Relaxed crystal structures

CaN2 (Pa-3), relaxed in r2SCAN:
{"group": "Pa-3", "cell": {"a": 5.568}, "sites": [["Ca", "4a", 0, 0, 0], ["N", "8c", 0.434, 0.434, 0.434]]}

YC2 (Pa-3), relaxed in r2SCAN:
{"group": "Pa-3", "cell": {"a": 5.64}, "sites": [["Y", "4a", 0, 0, 0], ["C", "8c", 0.4341, 0.4341, 0.4341]]}
